Relaxed structures: P43212 ZnP2(001) on Fd-3m Si(100)

5 cells of ZnP2(001) on 9 of Si(100), with [120] along [011]; the film is strained by +2.3% and +2.3% in the plane and −1.7% along its normal. The learned potential PET-MAD placed the film on the substrate, for up to three pairs of terminations. DFT then relaxed up to 6 Å on each side of the interface, with the rest of the substrate held and the rest of the film rigid, and the same atoms of each slab alone.

The interface (18 H, 80 P, 153 Si and 40 Zn atoms), relaxed in r2SCAN+rVV10:
291
Lattice="11.5209 0 0 0 11.5209 0 0 0 53.76" pbc="T T F"
H 1.923 1.66 6.511
H 5.763 1.66 6.511
H 9.603 1.66 6.511
H 1.923 5.5 6.511
H 5.763 5.5 6.511
H 9.603 5.5 6.511
H 1.923 9.34 6.511
H 5.763 9.34 6.511
H 9.603 9.34 6.511
H 1.915 3.691 7.662
H 5.755 3.691 7.662
H 9.595 3.691 7.662
H 1.915 7.531 7.662
H 5.755 7.531 7.662
H 9.595 7.531 7.662
H 1.915 11.371 7.662
H 5.755 11.371 7.662
H 9.595 11.371 7.662
Si 1.92 2.223 7.885
Si 5.76 2.223 7.885
Si 9.6 2.223 7.885
Si 1.92 6.063 7.885
Si 5.76 6.063 7.885
Si 9.6 6.063 7.885
Si 1.92 9.904 7.885
Si 5.76 9.904 7.885
Si 9.6 9.904 7.885
Si 3.839 1.896 9.176
Si 7.679 1.896 9.176
Si 11.52 1.896 9.176
Si 3.839 5.736 9.176
Si 7.679 5.736 9.176
Si 11.52 5.736 9.176
Si 3.839 9.576 9.176
Si 7.679 9.576 9.176
Si 11.52 9.576 9.176
Si 0 3.818 10.533
Si 3.841 3.818 10.533
Si 7.681 3.818 10.533
Si 0 7.658 10.533
Si 3.841 7.658 10.533
Si 7.681 7.658 10.533
Si 0 11.498 10.533
Si 3.841 11.498 10.533
Si 7.681 11.498 10.533
Si 1.92 0.002 11.889
Si 5.76 0.002 11.889
Si 9.6 0.002 11.889
Si 1.92 3.842 11.889
Si 5.76 3.842 11.889
Si 9.6 3.842 11.889
Si 1.92 7.683 11.889
Si 5.76 7.683 11.889
Si 9.6 7.683 11.889
Si 1.92 1.92 13.243
Si 5.76 1.92 13.243
Si 9.601 1.92 13.243
Si 1.92 5.76 13.243
Si 5.76 5.76 13.243
Si 9.601 5.76 13.243
Si 1.92 9.601 13.243
Si 5.76 9.601 13.243
Si 9.601 9.601 13.243
Si 0 1.92 14.601
Si 3.84 1.92 14.601
Si 7.681 1.92 14.601
Si 0 5.76 14.601
Si 3.84 5.76 14.601
Si 7.681 5.76 14.601
Si 0 9.601 14.601
Si 3.84 9.601 14.601
Si 7.681 9.601 14.601
Si 0 0 15.959
Si 3.84 0 15.959
Si 7.681 0 15.959
Si 0 3.84 15.959
Si 3.84 3.84 15.959
Si 7.681 3.84 15.959
Si 0 7.681 15.959
Si 3.84 7.681 15.959
Si 7.681 7.681 15.959
Si 1.92 0 17.317
Si 5.76 0 17.317
Si 9.601 0 17.317
Si 1.92 3.84 17.317
Si 5.76 3.84 17.317
Si 9.601 3.84 17.317
Si 1.92 7.681 17.317
Si 5.76 7.681 17.317
Si 9.601 7.681 17.317
Si 1.92 1.92 18.674
Si 5.76 1.92 18.674
Si 9.601 1.92 18.674
Si 1.92 5.76 18.674
Si 5.76 5.76 18.674
Si 9.601 5.76 18.674
Si 1.92 9.601 18.674
Si 5.76 9.601 18.674
Si 9.601 9.601 18.674
Si 0 1.92 20.032
Si 3.84 1.92 20.032
Si 7.681 1.92 20.032
Si 0 5.76 20.032
Si 3.84 5.76 20.032
Si 7.681 5.76 20.032
Si 0 9.601 20.032
Si 3.84 9.601 20.032
Si 7.681 9.601 20.032
Si 0 0 21.39
Si 3.84 0 21.39
Si 7.681 0 21.39
Si 0 3.84 21.39
Si 3.84 3.84 21.39
Si 7.681 3.84 21.39
Si 0 7.681 21.39
Si 3.84 7.681 21.39
Si 7.681 7.681 21.39
Si 1.92 0 22.748
Si 5.76 0 22.748
Si 9.601 0 22.748
Si 1.92 3.84 22.748
Si 5.76 3.84 22.748
Si 9.601 3.84 22.748
Si 1.92 7.681 22.748
Si 5.76 7.681 22.748
Si 9.601 7.681 22.748
Si 1.92 1.92 24.105
Si 5.76 1.92 24.105
Si 9.601 1.92 24.105
Si 1.92 5.76 24.105
Si 5.76 5.76 24.105
Si 9.601 5.76 24.105
Si 1.92 9.601 24.105
Si 5.76 9.601 24.105
Si 9.601 9.601 24.105
Si 0.013 2.041 25.446
Si 3.835 1.828 25.453
Si 7.69 1.903 25.464
Si 0.01 5.785 25.483
Si 3.814 5.772 25.463
Si 7.69 5.812 25.456
Si 0.002 9.587 25.498
Si 3.822 9.555 25.467
Si 7.673 9.573 25.468
Si 11.51 0.103 26.698
Si 3.841 3.783 26.701
Si 7.814 3.876 26.732
Si 7.696 11.479 26.823
Si 0.08 3.925 26.916
Si 11.515 7.649 26.923
Si 3.663 7.675 26.877
Si 7.624 7.696 26.904
Si 3.863 11.427 26.869
Si 5.827 3.814 27.898
Si 9.643 0.026 28.111
Si 1.86 0.073 28.088
Si 2.081 3.874 28.248
Si 9.646 3.862 28.22
Si 5.587 7.6 28.161
Si 9.561 7.654 28.265
Si 5.814 11.347 28.252
Si 1.833 7.707 28.455
Si 5.94 1.937 29.28
Si 1.052 9.791 29.32
Si 5.477 5.582 29.353
Si 10.168 9.664 29.392
Si 1.931 1.927 29.493
Si 9.62 1.902 29.508
Si 9.333 5.714 29.643
Si 5.381 9.398 29.658
Si 3.449 4.701 30.103
P 4.015 2.454 30.398
P 7.704 1.542 30.694
Zn 7.285 5.172 30.783
Zn 1.742 6.943 30.787
Zn 11.498 2.127 30.925
P 11.034 6.057 31.172
Zn 4.178 11 31.221
P 1.886 10.549 31.34
P 6.732 8.735 31.468
Zn 9.002 9.413 31.48
P 7.519 3.207 32.121
P 2.986 5.421 32.192
P 11.205 4.143 32.26
P 4.222 1.632 32.398
P 6.66 6.72 32.374
P 2.026 8.701 32.43
P 0.785 0.565 32.503
P 10.055 7.532 32.523
P 9.057 11.488 32.537
P 5.513 9.953 32.821
P 6.109 2.148 33.443
P 1.544 4.296 33.454
Zn 9.209 4.145 33.594
Zn 4.653 6.498 33.612
Zn 2.273 2.001 33.685
P 8.481 6.548 33.653
P 3.888 8.786 33.686
P 10.836 11.042 33.725
Zn 0.088 8.799 33.801
Zn 7.095 11.476 33.829
Zn 1.305 5.427 35.538
Zn 10.514 0.857 35.613
Zn 5.877 3.178 35.562
Zn 8.203 7.803 35.597
Zn 3.572 10.096 35.603
P 2.812 0.865 35.702
P 9.726 3.132 35.691
P 5.118 5.447 35.697
P 7.436 10.096 35.716
P 0.539 7.694 35.767
P 0.982 0.742 36.895
P 4.349 1.945 36.927
P 7.895 3.046 36.895
P 11.261 4.25 36.927
P 3.287 5.35 36.895
P 6.653 6.554 36.927
P 10.199 7.654 36.895
P 2.045 8.858 36.927
P 5.591 9.958 36.895
P 8.957 11.162 36.927
P 7.912 1.151 38.099
P 3.304 3.455 38.099
P 10.216 5.759 38.099
P 5.608 8.063 38.099
P 0.999 10.367 38.099
Zn 5.621 0.407 38.249
Zn 1.013 2.711 38.249
Zn 7.925 5.015 38.249
Zn 3.317 7.319 38.249
Zn 10.229 9.623 38.249
Zn 9.116 1.442 40.089
Zn 4.507 3.746 40.089
Zn 11.42 6.05 40.089
Zn 6.812 8.354 40.089
Zn 2.203 10.658 40.089
P 11.388 2.219 40.239
P 6.78 4.524 40.239
P 2.171 6.828 40.239
P 9.084 9.132 40.239
P 4.475 11.436 40.239
P 0.992 0.694 41.438
P 4.398 1.757 41.412
P 7.904 2.998 41.438
P 11.311 4.061 41.412
P 3.296 5.302 41.438
P 6.702 6.365 41.412
P 10.208 7.606 41.438
P 2.094 8.669 41.412
P 5.6 9.91 41.438
P 9.007 10.973 41.412
P 2.502 1.74 42.611
P 9.415 4.044 42.611
P 4.806 6.348 42.611
P 0.198 8.652 42.611
P 7.11 10.957 42.611
Zn 6.369 1.728 42.765
Zn 1.76 4.032 42.765
Zn 8.673 6.336 42.765
Zn 4.065 8.64 42.765
Zn 10.977 10.945 42.765
Zn 2.804 0.54 44.6
Zn 9.716 2.845 44.6
Zn 5.108 5.149 44.6
Zn 0.499 7.453 44.6
Zn 7.412 9.757 44.6
P 10.487 0.575 44.735
P 5.879 2.879 44.735
P 1.271 5.184 44.735
P 8.183 7.488 44.735
P 3.575 9.792 44.735
P 0.8 0.706 45.911
P 7.713 3.01 45.911
P 3.105 5.315 45.911
P 10.017 7.619 45.911
P 5.409 9.923 45.911
P 4.399 1.708 45.965
P 11.311 4.012 45.965
P 6.703 6.316 45.965
P 2.095 8.62 45.965
P 9.007 10.924 45.965
Zn 7.433 0.871 46.856
Zn 2.825 3.175 46.856
Zn 9.737 5.479 46.856
Zn 5.129 7.783 46.856
Zn 0.52 10.087 46.856
P 5.235 0.181 47.283
P 0.627 2.485 47.283
P 7.54 4.789 47.283
P 2.931 7.093 47.283
P 9.844 9.397 47.283

The strained slab of P43212 ZnP2(001) alone (80 P and 40 Zn atoms), relaxed in r2SCAN+rVV10:
120
Lattice="11.5209 0 0 0 11.5209 0 0 0 30.24" pbc="T T F"
P 8.616 1.409 6.986
P 4.008 3.714 6.985
P 10.921 6.017 6.986
P 6.313 8.322 6.985
P 1.704 10.626 6.986
Zn 10.79 2.178 7.427
Zn 6.182 4.483 7.426
Zn 1.574 6.787 7.427
Zn 8.487 9.091 7.426
Zn 3.879 11.395 7.427
P 4.252 1.997 8.309
P 11.164 4.3 8.309
P 6.556 6.606 8.309
P 1.948 8.909 8.309
P 8.86 11.213 8.309
P 0.775 0.625 8.364
P 7.687 2.929 8.363
P 3.08 5.233 8.364
P 9.992 7.538 8.363
P 5.384 9.841 8.363
P 6.132 1.954 9.542
P 1.524 4.259 9.542
P 8.437 6.563 9.542
P 3.829 8.867 9.542
P 10.741 11.171 9.542
Zn 2.277 1.967 9.672
Zn 9.19 4.271 9.672
Zn 4.582 6.576 9.673
Zn 11.494 8.88 9.673
Zn 6.886 11.184 9.672
Zn 10.468 0.864 11.532
Zn 5.859 3.168 11.531
Zn 1.251 5.473 11.531
Zn 8.164 7.777 11.531
Zn 3.555 10.081 11.532
P 2.783 0.839 11.669
P 9.695 3.143 11.669
P 5.087 5.447 11.669
P 0.479 7.751 11.669
P 7.391 10.056 11.669
P 0.942 0.744 12.845
P 7.854 3.048 12.845
P 3.246 5.353 12.845
P 10.158 7.657 12.845
P 5.55 9.961 12.845
P 4.308 1.948 12.876
P 11.22 4.252 12.876
P 6.612 6.556 12.876
P 2.004 8.86 12.876
P 8.916 11.164 12.876
P 7.871 1.153 14.048
P 3.263 3.457 14.048
P 10.175 5.761 14.048
P 5.567 8.065 14.048
P 0.959 10.37 14.048
Zn 5.58 0.409 14.199
Zn 0.972 2.713 14.199
Zn 7.884 5.017 14.199
Zn 3.276 7.322 14.199
Zn 10.189 9.626 14.199
Zn 9.075 1.444 16.039
Zn 4.466 3.748 16.039
Zn 11.379 6.052 16.039
Zn 6.771 8.357 16.039
Zn 2.162 10.661 16.039
P 11.347 2.222 16.189
P 6.739 4.526 16.189
P 2.13 6.83 16.189
P 9.043 9.134 16.189
P 4.434 11.438 16.189
P 0.951 0.696 17.388
P 4.357 1.759 17.362
P 7.863 3 17.388
P 11.27 4.063 17.362
P 3.255 5.304 17.388
P 6.662 6.368 17.362
P 10.167 7.608 17.388
P 2.053 8.672 17.362
P 5.559 9.913 17.388
P 8.966 10.976 17.362
P 2.461 1.742 18.56
P 9.374 4.046 18.56
P 4.765 6.351 18.56
P 0.157 8.655 18.56
P 7.069 10.959 18.56
Zn 6.328 1.73 18.715
Zn 1.72 4.035 18.715
Zn 8.632 6.339 18.715
Zn 4.024 8.643 18.715
Zn 10.936 10.947 18.715
Zn 2.763 0.543 20.549
Zn 9.675 2.847 20.549
Zn 5.067 5.151 20.549
Zn 0.459 7.455 20.549
Zn 7.371 9.76 20.549
P 10.447 0.578 20.685
P 5.838 2.882 20.685
P 1.23 5.186 20.685
P 8.142 7.49 20.685
P 3.534 9.794 20.685
P 0.759 0.709 21.86
P 4.358 1.71 21.915
P 7.672 3.013 21.86
P 11.271 4.014 21.915
P 3.064 5.317 21.86
P 6.662 6.318 21.915
P 9.976 7.621 21.86
P 2.054 8.622 21.915
P 5.368 9.925 21.86
P 8.966 10.927 21.915
Zn 7.392 0.873 22.805
Zn 2.784 3.177 22.805
Zn 9.696 5.481 22.805
Zn 5.088 7.786 22.805
Zn 0.479 10.09 22.805
P 5.194 0.183 23.233
P 0.586 2.487 23.233
P 7.499 4.791 23.233
P 2.89 7.096 23.233
P 9.803 9.4 23.233
